Relaxed structures from a DFT study of BuNH2 adsorbed on Co(0001), with a full layer of H in fcc hollows

They can include metastable forms and reference structures, such as a clean host or a free molecule. Learned potentials proposed many of the starting structures, and made any amorphous part.

A slab (C4Co64H27N, net moment 115.3 μB), relaxed in r2SCAN+rVV10 with the first 32 atoms held:
96
Lattice="9.8533 0 0 -4.9267 8.5332 0 0 0 28" pbc="T T F"
Co 0 1.422 5
Co 2.463 1.422 5
Co 4.927 1.422 5
Co 7.39 1.422 5
Co -1.232 3.555 5
Co 1.232 3.555 5
Co 3.695 3.555 5
Co 6.158 3.555 5
Co -2.463 5.689 5
Co 0 5.689 5
Co 2.463 5.689 5
Co 4.927 5.689 5
Co -3.695 7.822 5
Co -1.232 7.822 5
Co 1.232 7.822 5
Co 3.695 7.822 5
Co 1.232 0.711 7.001
Co 3.695 0.711 7.001
Co 6.158 0.711 7.001
Co 8.622 0.711 7.001
Co 0 2.844 7.001
Co 2.463 2.844 7.001
Co 4.927 2.844 7.001
Co 7.39 2.844 7.001
Co -1.232 4.978 7.001
Co 1.232 4.978 7.001
Co 3.695 4.978 7.001
Co 6.158 4.978 7.001
Co -2.463 7.111 7.001
Co 0 7.111 7.001
Co 2.463 7.111 7.001
Co 4.927 7.111 7.001
Co 4.905 1.442 9.041
Co 7.367 1.443 9.044
Co -1.262 3.568 9.043
Co 1.206 3.576 9.037
Co 3.676 3.569 9.042
Co 6.135 3.571 9.045
Co -2.491 5.7 9.044
Co 4.907 5.701 9.046
Co -1.249 7.831 9.035
Co 3.667 7.834 9.04
Co 0.001 1.423 9.076
Co 2.415 1.422 9.073
Co -0.025 5.699 9.053
Co 2.44 5.703 9.053
Co 1.21 7.838 9.051
Co -3.718 7.865 9.078
Co 3.695 0.729 10.985
Co 6.138 0.725 11.033
Co 8.571 0.735 11.003
Co -0.05 2.882 11.002
Co 2.459 2.885 10.993
Co 4.904 2.859 11.031
Co 7.367 2.855 11.033
Co -1.251 4.998 11.041
Co 1.21 4.995 11.04
Co 3.672 4.994 11.036
Co 6.132 4.994 11.033
Co -2.478 7.095 11.003
Co -0.02 7.117 11.031
Co 2.439 7.123 11.041
Co 4.898 7.096 11.006
Co 1.211 0.731 11.367
H 4.926 0.004 11.934
H 3.653 2.135 11.925
H 1.209 2.306 11.908
H -2.366 8.468 11.915
H 4.774 8.466 11.918
H 7.365 0.017 11.962
H -1.228 2.132 11.961
H 6.132 2.144 11.962
H -0.024 4.281 11.966
H 2.453 4.291 11.96
H 4.904 4.277 11.962
H 7.37 4.28 11.954
H -3.711 6.441 11.958
H -1.248 6.414 11.97
H 1.209 6.414 11.971
H 3.673 6.402 11.965
H 3.659 0.394 13.742
N 1.108 0.795 13.723
H 0.162 1.141 13.848
H 2.234 2.537 13.92
H -3.812 8.368 14.056
H 6.116 0.585 14.306
H 4.622 2.598 14.326
C 2.067 1.615 14.487
C 3.385 0.887 14.68
C 4.519 1.818 15.089
C 5.843 1.081 15.242
H 3.264 0.088 15.424
H 6.651 1.766 15.505
H 1.653 1.905 15.461
H 5.782 0.315 16.019
H 4.262 2.331 16.023

A slab (C4Co64H27N, net moment 115.3 μB), relaxed in r2SCAN+rVV10 with the first 32 atoms held:
96
Lattice="9.8533 0 0 -4.9267 8.5332 0 0 0 28" pbc="T T F"
Co 0 1.422 5
Co 2.463 1.422 5
Co 4.927 1.422 5
Co 7.39 1.422 5
Co -1.232 3.555 5
Co 1.232 3.555 5
Co 3.695 3.555 5
Co 6.158 3.555 5
Co -2.463 5.689 5
Co 0 5.689 5
Co 2.463 5.689 5
Co 4.927 5.689 5
Co -3.695 7.822 5
Co -1.232 7.822 5
Co 1.232 7.822 5
Co 3.695 7.822 5
Co 1.232 0.711 7.001
Co 3.695 0.711 7.001
Co 6.158 0.711 7.001
Co 8.622 0.711 7.001
Co 0 2.844 7.001
Co 2.463 2.844 7.001
Co 4.927 2.844 7.001
Co 7.39 2.844 7.001
Co -1.232 4.978 7.001
Co 1.232 4.978 7.001
Co 3.695 4.978 7.001
Co 6.158 4.978 7.001
Co -2.463 7.111 7.001
Co 0 7.111 7.001
Co 2.463 7.111 7.001
Co 4.927 7.111 7.001
Co 2.444 1.434 9.046
Co 4.899 1.433 9.044
Co 1.204 3.567 9.041
Co 6.141 3.564 9.035
Co -2.485 5.708 9.041
Co -0.023 5.709 9.044
Co -3.713 7.835 9.042
Co -1.255 7.836 9.045
Co 1.202 7.835 9.043
Co 3.669 7.842 9.037
Co -0.024 1.436 9.053
Co 7.365 1.432 9.053
Co -1.254 3.571 9.051
Co 3.672 3.598 9.078
Co 2.464 5.689 9.076
Co 4.878 5.688 9.074
Co 1.209 0.727 11.036
Co 3.669 0.726 11.032
Co 6.14 0.731 11.041
Co 8.6 0.727 11.04
Co 2.434 2.829 11.006
Co 4.912 2.828 11.004
Co 7.369 2.85 11.032
Co -0.023 2.856 11.041
Co -1.252 4.991 11.033
Co 1.181 5.001 11.004
Co 6.158 4.995 10.986
Co -2.486 7.125 11.03
Co -0.023 7.121 11.033
Co 2.413 7.148 11.002
Co 4.922 7.152 10.992
Co 3.674 4.997 11.367
H 2.311 4.198 11.918
H 5.024 4.2 11.917
H -2.464 4.27 11.936
H 6.116 6.402 11.924
H 3.672 6.571 11.908
H -0.011 0.025 11.961
H 2.44 0.01 11.961
H 4.906 0.012 11.954
H 7.366 0.014 11.966
H 1.21 2.134 11.966
H 6.142 2.147 11.971
H 8.598 2.147 11.969
H 3.679 2.174 11.957
H -0.025 4.283 11.963
H -1.259 6.41 11.961
H 1.234 6.398 11.962
H 6.134 4.725 13.742
N 3.572 5.057 13.724
H 2.617 5.377 13.853
H 4.649 6.829 13.917
H 3.607 4.098 14.057
H -1.265 4.993 14.306
H -2.82 6.959 14.311
C 4.509 5.904 14.486
C 5.848 5.215 14.678
C -2.899 6.182 15.08
C -1.554 5.487 15.238
H 5.752 4.418 15.426
H -0.766 6.199 15.496
H 4.089 6.185 15.459
H -1.591 4.726 16.021
H -3.171 6.694 16.01

A slab (C4Co64H27N, net moment 115.3 μB), relaxed in r2SCAN+rVV10 with the first 32 atoms held:
96
Lattice="9.8533 0 0 -4.9267 8.5332 0 0 0 28" pbc="T T F"
Co 0 1.422 5
Co 2.463 1.422 5
Co 4.927 1.422 5
Co 7.39 1.422 5
Co -1.232 3.555 5
Co 1.232 3.555 5
Co 3.695 3.555 5
Co 6.158 3.555 5
Co -2.463 5.689 5
Co 0 5.689 5
Co 2.463 5.689 5
Co 4.927 5.689 5
Co -3.695 7.822 5
Co -1.232 7.822 5
Co 1.232 7.822 5
Co 3.695 7.822 5
Co 1.232 0.711 7.001
Co 3.695 0.711 7.001
Co 6.158 0.711 7.001
Co 8.622 0.711 7.001
Co 0 2.844 7.001
Co 2.463 2.844 7.001
Co 4.927 2.844 7.001
Co 7.39 2.844 7.001
Co -1.232 4.978 7.001
Co 1.232 4.978 7.001
Co 3.695 4.978 7.001
Co 6.158 4.978 7.001
Co -2.463 7.111 7.001
Co 0 7.111 7.001
Co 2.463 7.111 7.001
Co 4.927 7.111 7.001
Co 2.434 1.433 9.04
Co 7.374 1.432 9.037
Co -1.255 3.573 9.045
Co 1.208 3.575 9.045
Co -2.481 5.7 9.043
Co -0.024 5.701 9.044
Co 2.433 5.7 9.041
Co 4.903 5.707 9.038
Co -1.251 7.833 9.044
Co 1.205 7.833 9.041
Co -0.02 1.438 9.052
Co 4.903 1.464 9.076
Co 3.696 3.552 9.076
Co 6.11 3.552 9.079
Co -3.718 7.835 9.053
Co 3.672 7.833 9.05
Co 1.209 0.722 11.04
Co 3.657 0.699 11.002
Co 6.143 0.706 10.99
Co 8.606 0.724 11.026
Co -0.023 2.853 11.04
Co 2.411 2.863 11.005
Co 7.394 2.863 11.005
Co -1.256 4.991 11.033
Co 1.211 4.992 11.032
Co 3.646 5.016 10.995
Co 6.163 5.015 10.998
Co -2.487 7.127 11.038
Co -0.023 7.121 11.026
Co 2.443 7.124 11.034
Co 4.904 7.122 11.041
Co 4.902 2.851 11.387
H 4.898 0.031 11.923
H 7.387 -0.001 11.934
H 3.539 2.06 11.936
H 6.267 2.077 11.935
H 4.91 4.445 11.89
H 2.439 0 11.968
H 9.833 0.01 11.961
H 1.204 2.147 11.968
H 8.609 2.14 11.959
H -0.022 4.277 11.959
H 2.47 4.264 11.953
H 7.345 4.263 11.955
H -1.251 6.413 11.959
H 1.212 6.42 11.961
H 3.667 6.415 11.968
H 6.147 6.418 11.965
N 4.814 3.041 13.704
H 6.198 0.587 13.752
H 3.972 3.601 13.787
H 5.588 3.651 13.952
H 8.699 0.513 14.225
H 7.451 2.676 14.186
H 3.934 1.252 14.301
C 4.746 1.902 14.639
C 6.047 1.118 14.697
C 7.284 1.956 14.997
C 8.532 1.095 15.135
H -0.431 1.703 15.306
H 5.935 0.345 15.465
H 4.488 2.256 15.647
H 7.126 2.542 15.911
H 8.435 0.393 15.967

A slab (C4Co64H27N, net moment 115.7 μB), relaxed in r2SCAN+rVV10 with the first 32 atoms held:
96
Lattice="9.8533 0 0 -4.9267 8.5332 0 0 0 28" pbc="T T F"
Co 0 1.422 5
Co 2.463 1.422 5
Co 4.927 1.422 5
Co 7.39 1.422 5
Co -1.232 3.555 5
Co 1.232 3.555 5
Co 3.695 3.555 5
Co 6.158 3.555 5
Co -2.463 5.689 5
Co 0 5.689 5
Co 2.463 5.689 5
Co 4.927 5.689 5
Co -3.695 7.822 5
Co -1.232 7.822 5
Co 1.232 7.822 5
Co 3.695 7.822 5
Co 1.232 0.711 7.001
Co 3.695 0.711 7.001
Co 6.158 0.711 7.001
Co 8.622 0.711 7.001
Co 0 2.844 7.001
Co 2.463 2.844 7.001
Co 4.927 2.844 7.001
Co 7.39 2.844 7.001
Co -1.232 4.978 7.001
Co 1.232 4.978 7.001
Co 3.695 4.978 7.001
Co 6.158 4.978 7.001
Co -2.463 7.111 7.001
Co 0 7.111 7.001
Co 2.463 7.111 7.001
Co 4.927 7.111 7.001
Co -0.024 1.436 9.051
Co 2.44 1.437 9.053
Co 4.902 1.437 9.055
Co 7.365 1.436 9.053
Co -1.256 3.569 9.053
Co 1.208 3.57 9.053
Co 3.671 3.57 9.055
Co 6.133 3.57 9.054
Co -2.488 5.703 9.054
Co -0.024 5.703 9.054
Co 2.44 5.703 9.055
Co 4.902 5.702 9.055
Co -3.719 7.835 9.053
Co -1.256 7.836 9.055
Co 1.208 7.836 9.054
Co 3.671 7.835 9.053
Co 1.211 0.725 11.032
Co 3.671 0.724 11.038
Co 6.133 0.724 11.035
Co 8.596 0.724 11.029
Co -0.022 2.858 11.03
Co 2.441 2.859 11.036
Co 4.903 2.859 11.038
Co 7.364 2.859 11.032
Co -1.255 4.992 11.032
Co 1.21 4.992 11.037
Co 3.671 4.991 11.04
Co 6.133 4.993 11.038
Co -2.489 7.125 11.037
Co -0.022 7.125 11.037
Co 2.439 7.123 11.038
Co 4.904 7.121 11.035
H 9.837 0.014 11.944
H 8.601 2.147 11.945
H 2.439 0.012 11.964
H 4.906 0.012 11.965
H 7.366 0.01 11.956
H 1.214 2.139 11.956
H 3.675 2.146 11.963
H 6.136 2.142 11.959
H -0.018 4.278 11.954
H 2.441 4.277 11.966
H 4.908 4.279 11.967
H 7.368 4.281 11.954
H -1.252 6.415 11.956
H 1.21 6.41 11.966
H 3.673 6.414 11.965
H 6.142 6.409 11.967
H 1.111 0.472 14.015
H 8.564 0.667 14.013
H 0.069 2.777 14.112
H 7.422 2.88 14.081
H -1.103 5.033 14.169
N 0.56 0.151 14.805
C 9.173 0.919 14.889
C -0.529 2.436 14.969
C 7.99 3.17 14.974
C -1.708 4.684 15.012
H -2.672 5.195 14.96
H 1.127 0.314 15.629
H 8.612 0.558 15.758
H 7.391 2.835 15.83
H 0.047 2.7 15.865
H -1.206 5.004 15.928

A slab (C4Co64H27N, net moment 115.5 μB), relaxed in r2SCAN+rVV10 with the first 32 atoms held:
96
Lattice="9.8533 0 0 -4.9267 8.5332 0 0 0 28" pbc="T T F"
Co 0 1.422 5
Co 2.463 1.422 5
Co 4.927 1.422 5
Co 7.39 1.422 5
Co -1.232 3.555 5
Co 1.232 3.555 5
Co 3.695 3.555 5
Co 6.158 3.555 5
Co -2.463 5.689 5
Co 0 5.689 5
Co 2.463 5.689 5
Co 4.927 5.689 5
Co -3.695 7.822 5
Co -1.232 7.822 5
Co 1.232 7.822 5
Co 3.695 7.822 5
Co 1.232 0.711 7.001
Co 3.695 0.711 7.001
Co 6.158 0.711 7.001
Co 8.622 0.711 7.001
Co 0 2.844 7.001
Co 2.463 2.844 7.001
Co 4.927 2.844 7.001
Co 7.39 2.844 7.001
Co -1.232 4.978 7.001
Co 1.232 4.978 7.001
Co 3.695 4.978 7.001
Co 6.158 4.978 7.001
Co -2.463 7.111 7.001
Co 0 7.111 7.001
Co 2.463 7.111 7.001
Co 4.927 7.111 7.001
Co -0.034 1.437 9.039
Co 2.441 1.439 9.037
Co 1.204 3.577 9.042
Co -3.72 7.823 9.046
Co 4.901 1.436 9.062
Co 7.365 1.437 9.065
Co -1.269 3.578 9.055
Co 3.679 3.576 9.051
Co 6.133 3.571 9.065
Co -2.488 5.703 9.065
Co -0.024 5.704 9.066
Co 2.434 5.705 9.067
Co 4.899 5.704 9.066
Co -1.257 7.839 9.061
Co 1.208 7.837 9.059
Co 3.667 7.841 9.065
Co 1.207 0.735 10.957
Co 6.133 0.726 11.038
Co -0.02 2.856 10.979
Co 2.431 2.86 10.984
Co 4.904 2.86 11.042
Co 3.665 4.991 11.049
Co -2.489 7.123 11.045
Co -0.025 7.127 11.039
Co 2.44 7.126 11.044
Co 4.902 7.124 11.047
Co 3.652 0.739 11.055
Co 8.614 0.74 11.074
Co 7.367 2.857 11.054
Co -1.253 4.992 11.051
Co 1.21 4.968 11.076
Co 6.135 4.996 11.058
H -0.011 0.044 11.967
H 2.423 0.038 11.953
H 4.889 0.023 11.964
H 7.379 0.019 11.973
H -1.215 2.142 12
H 6.132 2.142 11.975
H 3.636 2.154 11.965
H -0.002 4.248 11.99
H 2.419 4.243 11.998
H 4.909 4.279 11.975
H 7.367 4.28 11.984
H -1.251 6.418 11.972
H 1.211 6.403 11.97
H 3.667 6.418 11.976
H 6.14 6.416 11.991
H 1.448 2.071 12.988
H 3.474 1.028 13.91
H 0.069 2.123 13.867
N 1.083 2.039 13.991
H -3.785 8.5 13.993
H -1.804 7.16 14.341
H 0.524 8.054 14.345
H 1.434 2.871 14.465
C 1.487 0.762 14.657
C 2.991 0.702 14.837
C -1.469 7.818 15.151
C 0.046 7.735 15.274
H 0.369 6.712 15.476
H 0.948 0.69 15.603
H 3.307 1.395 15.628
H -1.948 7.461 16.07
H 0.414 8.372 16.083

A slab (C4Co64H27N, net moment 98.7 μB), relaxed in rev-vdW-DF2 with the first 32 atoms held:
96
Lattice="9.8918 0 0 -4.9459 8.5665 0 0 0 28.1092" pbc="T T F"
Co 0 1.428 5.019
Co 2.473 1.428 5.019
Co 4.946 1.428 5.019
Co 7.419 1.428 5.019
Co -1.237 3.569 5.019
Co 1.237 3.569 5.019
Co 3.709 3.569 5.019
Co 6.182 3.569 5.019
Co -2.473 5.711 5.019
Co 0 5.711 5.019
Co 2.473 5.711 5.019
Co 4.946 5.711 5.019
Co -3.709 7.853 5.019
Co -1.237 7.853 5.019
Co 1.237 7.853 5.019
Co 3.709 7.853 5.019
Co 1.237 0.714 7.028
Co 3.709 0.714 7.028
Co 6.182 0.714 7.028
Co 8.656 0.714 7.028
Co 0 2.855 7.028
Co 2.473 2.855 7.028
Co 4.946 2.855 7.028
Co 7.419 2.855 7.028
Co -1.237 4.997 7.028
Co 1.237 4.997 7.028
Co 3.709 4.997 7.028
Co 6.182 4.997 7.028
Co -2.473 7.139 7.028
Co 0 7.139 7.028
Co 2.473 7.139 7.028
Co 4.946 7.139 7.028
Co 4.946 1.429 9.044
Co 7.419 1.429 9.045
Co -1.238 3.571 9.045
Co 1.235 3.571 9.046
Co 3.71 3.571 9.043
Co 6.182 3.571 9.049
Co -2.474 5.712 9.046
Co -0.001 5.711 9.047
Co 2.473 5.712 9.047
Co 4.946 5.712 9.046
Co -1.237 7.852 9.046
Co 1.236 7.853 9.046
Co 3.709 7.854 9.048
Co 0.002 1.427 9.054
Co 2.469 1.427 9.053
Co -3.71 7.856 9.055
Co 3.712 0.713 11.02
Co 6.183 0.716 11.023
Co 8.652 0.715 11.028
Co -0.004 2.861 11.025
Co 2.474 2.863 11.02
Co 4.945 2.857 11.026
Co 7.42 2.857 11.03
Co -1.238 4.999 11.03
Co 1.235 4.999 11.029
Co 3.71 4.999 11.027
Co 6.182 5.001 11.032
Co -2.471 7.137 11.026
Co 0 7.138 11.026
Co 2.472 7.14 11.03
Co 4.943 7.137 11.029
Co 1.236 0.714 11.063
H 4.949 0.002 11.939
H 3.698 2.142 11.938
H 6.177 2.144 11.948
H 1.233 2.187 11.933
H 2.473 4.288 11.949
H 4.907 8.549 11.95
H -2.446 8.55 11.945
H 7.415 0.005 11.95
H -1.231 2.14 11.955
H -0.004 4.285 11.954
H 4.941 4.286 11.952
H 7.414 4.286 11.954
H -3.712 6.438 11.955
H -1.24 6.43 11.953
H 1.232 6.428 11.954
H 3.706 6.425 11.954
H 3.787 0.539 13.911
H 2.394 2.666 14.003
H 6.328 0.702 14.269
N 1.238 0.949 14.253
H 0.32 1.4 14.262
H 4.866 2.766 14.262
C 2.295 1.844 14.735
H 1.175 0.102 14.823
C 3.623 1.105 14.845
C 4.811 2.034 15.088
C 6.136 1.28 15.187
H 6.982 1.97 15.33
H 3.563 0.353 15.655
H 2.054 2.32 15.709
H 6.13 0.572 16.03
H 4.644 2.622 16.008

A slab (C4Co64H27N, net moment 100.5 μB), relaxed in vdW-DF2 with the first 32 atoms held:
96
Lattice="10.2031 0 0 -5.1016 8.8362 0 0 0 28.994" pbc="T T F"
Co 0 1.472 5.178
Co 2.55 1.472 5.178
Co 5.102 1.472 5.178
Co 7.652 1.472 5.178
Co -1.276 3.681 5.178
Co 1.276 3.681 5.178
Co 3.826 3.681 5.178
Co 6.377 3.681 5.178
Co -2.55 5.891 5.178
Co 0 5.891 5.178
Co 2.55 5.891 5.178
Co 5.102 5.891 5.178
Co -3.826 8.1 5.178
Co -1.276 8.1 5.178
Co 1.276 8.1 5.178
Co 3.826 8.1 5.178
Co 1.276 0.736 7.25
Co 3.826 0.736 7.25
Co 6.377 0.736 7.25
Co 8.928 0.736 7.25
Co 0 2.945 7.25
Co 2.55 2.945 7.25
Co 5.102 2.945 7.25
Co 7.652 2.945 7.25
Co -1.276 5.155 7.25
Co 1.276 5.155 7.25
Co 3.826 5.155 7.25
Co 6.377 5.155 7.25
Co -2.55 7.363 7.25
Co 0 7.363 7.25
Co 2.55 7.363 7.25
Co 5.102 7.363 7.25
Co -0.002 1.474 9.336
Co 2.546 1.473 9.333
Co 5.1 1.475 9.329
Co 7.65 1.475 9.331
Co -1.279 3.684 9.332
Co 1.271 3.684 9.331
Co 3.824 3.684 9.329
Co 6.375 3.684 9.333
Co -2.554 5.892 9.333
Co -0.003 5.891 9.333
Co 2.548 5.892 9.333
Co 5.099 5.892 9.333
Co -3.829 8.102 9.336
Co -1.278 8.1 9.33
Co 1.273 8.101 9.332
Co 3.823 8.101 9.334
Co 1.27 0.737 11.393
Co 3.823 0.737 11.367
Co 6.374 0.74 11.374
Co 8.921 0.739 11.38
Co 5.097 2.949 11.375
Co 7.65 2.947 11.381
Co -0.008 2.951 11.377
Co 2.548 2.953 11.368
Co -1.28 5.157 11.381
Co 1.271 5.157 11.38
Co 3.823 5.157 11.379
Co 6.372 5.159 11.382
Co -2.554 7.363 11.377
Co -0.004 7.364 11.377
Co 2.546 7.366 11.381
Co 5.096 7.363 11.38
H 5.095 0.004 12.261
H 7.643 0.006 12.272
H 1.267 2.237 12.252
H 3.813 2.211 12.256
H 6.367 2.214 12.268
H 8.925 2.212 12.279
H -0.008 4.421 12.274
H 2.544 4.423 12.27
H 5.092 4.421 12.273
H 7.643 4.422 12.274
H -1.283 6.633 12.274
H 1.266 6.632 12.274
H 3.817 6.63 12.274
H 6.37 6.637 12.276
H -2.542 8.831 12.257
H 5.074 8.83 12.267
H 3.816 0.57 14.437
H 2.471 2.722 14.515
H 6.401 0.661 14.695
H 4.996 2.771 14.713
N 1.264 1.058 14.896
H 0.388 1.576 14.858
C 2.392 1.946 15.285
C 3.708 1.156 15.357
C 4.946 2.056 15.543
H 1.139 0.314 15.58
C 6.262 1.255 15.603
H 7.125 1.919 15.701
H 3.653 0.432 16.181
H 2.222 2.462 16.241
H 6.266 0.569 16.455
H 4.836 2.65 16.457
